Relaxed surfaces of Si3S3LiCu2P3 (P31m)

Miller indices refer to the conventional cell with roughly a = 6.3 Å, c = 6.2 Å. A slab's termination, or an adsorbate's site, needn't be the most stable one. Unless it was free, the lattice is the bulk crystal's, which may come from another functional.

A (0001) slab (4 Cu, 2 Li, 6 P, 6 S and 6 Si atoms), relaxed in r2SCAN with the first 12 atoms held:
24
Lattice="6.3331 0 0 -3.1665 5.4846 0 0 0 24.38" pbc="T T F"
S 2.173 0 10.136
S -1.087 1.882 10.136
S 2.08 3.603 10.136
Li 0 0 10.878
Cu 3.167 1.828 11.084
Cu 0 3.656 11.084
P 3.167 1.828 13.296
P 0 3.656 13.296
P 0 0 13.369
Si 2.123 0 14.273
Si -1.062 1.839 14.273
Si 2.105 3.646 14.273
P 3.167 1.828 7.044
P 0 3.656 7.044
P 0 0 7.093
Si 2.131 0 8
Si -1.065 1.845 8
Si 2.101 3.639 8
S 2.049 0 16.424
S -1.024 1.774 16.424
S 2.142 3.71 16.424
Cu 3.167 1.828 16.688
Cu 0 3.656 16.688
Li 0 0 17.312

A (10-10) slab (4 Cu, 2 Li, 6 P, 6 S and 6 Si atoms), relaxed in r2SCAN:
24
Lattice="6.2258 0 0 0 6.3331 0 0 0 23.3884" pbc="T T F"
S 1.992 4.151 6.637
P 5.237 0.019 7.167
Si 0.2 4.568 7.517
Cu 3.079 5.894 7.576
Li 2.821 3.233 8.727
S 2.081 1.033 8.909
Si 6.188 1.021 8.94
P 5.358 3.181 8.937
Cu 3.019 0.047 10.789
P 5.251 0.032 10.806
S 2.094 4.251 10.76
Si 6.212 4.255 10.792
S 2.094 1.085 12.629
Si 6.212 1.089 12.596
Cu 3.019 3.214 12.599
P 5.251 3.199 12.583
Si 6.188 4.187 14.448
P 5.358 0.014 14.451
S 2.081 4.2 14.48
Li 2.821 0.067 14.661
Cu 3.079 2.727 15.813
Si 0.2 1.401 15.872
P 5.237 3.186 16.222
S 1.992 0.984 16.751

A (21-30) slab (10 Cu, 5 Li, 15 P, 15 S and 15 Si atoms), relaxed in r2SCAN with the first 24 atoms held:
60
Lattice="6.2258 0 0 0 16.7557 0 0 0 24.5455" pbc="T T F"
Li 2.839 1.197 10.566
P 5.33 1.197 10.566
Si 0.009 12.37 10.577
S 2.098 12.379 10.626
Si 0.009 8.786 11.249
S 2.098 8.824 11.216
Cu 3.046 14.362 11.257
P 5.257 14.362 11.257
S 2.098 5.128 11.927
Si 0.009 5.175 11.944
Cu 3.046 10.772 11.948
P 5.257 10.772 11.948
Li 2.839 7.181 12.639
P 5.33 7.181 12.639
Si 0.009 1.598 12.65
S 2.098 1.608 12.699
Cu 3.046 3.591 13.33
P 5.257 3.591 13.33
Si 0.009 14.77 13.322
S 2.098 14.808 13.289
Cu 3.046 0 14.021
P 5.257 0 14.021
S 2.098 11.112 14
Si 0.009 11.159 14.017
S 2.067 13.543 6.634
S 2.121 9.804 7.49
Si 0.278 13.725 7.59
P 5.258 15.49 7.811
Cu 3.108 14.9 8.096
Si 0.265 9.982 8.265
Li 2.824 11.935 8.346
Si 0.082 6.356 8.474
S 2.169 6.36 8.474
P 5.421 11.938 8.461
S 2.071 2.789 8.88
Cu 3.029 8.376 9.129
P 5.289 8.341 9.165
Si 0.187 2.879 9.592
Cu 3.014 4.734 9.839
S 2.079 15.912 9.786
Si 6.183 15.907 9.822
P 5.274 4.782 9.853
P 5.385 13.174 14.722
Si 6.141 7.619 14.773
S 2.061 7.608 14.871
Cu 3.249 9.452 14.894
Li 2.832 13.155 14.909
S 2.061 4.016 15.386
Si 6.131 4.065 15.432
P 5.372 9.64 15.44
Cu 3.222 5.867 15.561
S 2.055 0.453 16.12
Si 6.13 0.547 16.104
P 5.337 6.041 16.153
Si 0.201 14.099 16.51
P 5.392 2.5 16.839
Cu 3.044 15.36 16.838
Li 2.903 2.486 16.96
S 1.994 13.397 17.182
P 5.207 15.663 17.381

A (11-23) slab (12 Cu, 6 Li, 18 P, 18 S and 18 Si atoms), relaxed in r2SCAN with the first 34 atoms held:
72
Lattice="10.9692 0 0 5.4846 11.3579 0 0 0 26.1151" pbc="T T F"
P 5.485 8.983 10.541
S 3.603 1.005 11.905
S 7.367 1.005 11.905
S 10.969 1.083 11.854
Li 5.485 2.321 11.93
Si 7.323 8.591 11.88
Si 10.969 8.606 11.87
Si 14.615 8.591 11.88
Cu 1.828 2.434 12.102
Cu 9.141 2.434 12.102
P 3.656 6.294 12.216
P 7.313 6.294 12.216
P 10.969 6.334 12.277
Si 9.131 5.942 13.615
Si 12.808 5.942 13.615
Si 5.485 5.957 13.605
S 7.367 9.715 13.641
S 14.572 9.715 13.641
S 10.969 9.793 13.59
Li 5.485 11.03 13.665
Cu 9.141 11.143 13.838
Cu 12.797 11.143 13.838
P 1.828 3.646 13.952
P 9.141 3.646 13.952
P 5.485 3.686 14.013
Si 10.969 3.309 15.341
S 5.485 7.144 15.325
Si 3.646 3.294 15.351
Si 7.323 3.294 15.351
S 9.087 7.067 15.376
S 12.851 7.067 15.376
Li 10.969 8.382 15.401
Cu 7.313 8.495 15.574
Cu 14.626 8.495 15.574
P 11.385 2.454 7.125
Si 9.849 2.262 8.608
P 9.134 0.15 8.735
Si 1.989 2.275 8.719
P 5.396 0.147 8.836
P 1.843 0.039 8.865
Si 4.442 2.15 9.12
S 5.442 3.889 9.707
Li 10.946 5.258 9.948
S 9.202 3.685 10.005
Si 5.472 11.196 10.15
S 12.715 3.769 10.23
Si 9.098 11.02 10.224
Si 12.798 11.206 10.155
P 9.145 8.785 10.514
P 12.792 8.912 10.476
Cu 3.654 4.784 10.649
Cu 7.318 4.614 10.743
P 3.651 1.004 15.696
P 7.317 0.995 15.688
P 10.968 1.154 15.653
Cu 9.046 5.357 16.775
Cu 12.89 5.355 16.773
Si 5.487 0.039 16.918
Si 1.756 0.641 17.008
Si 9.208 0.64 17.006
P 15.396 9.832 17.14
S 10.967 4.366 17.207
Li 5.485 5.797 17.188
P 6.549 9.831 17.153
S 3.744 4.239 17.275
S 7.226 4.239 17.274
Cu 4.052 2.35 18.447
Cu 6.917 2.348 18.444
S 1.98 1.446 18.919
S 8.987 1.439 18.92
Li 10.966 2.661 18.87
S 5.484 0.802 19
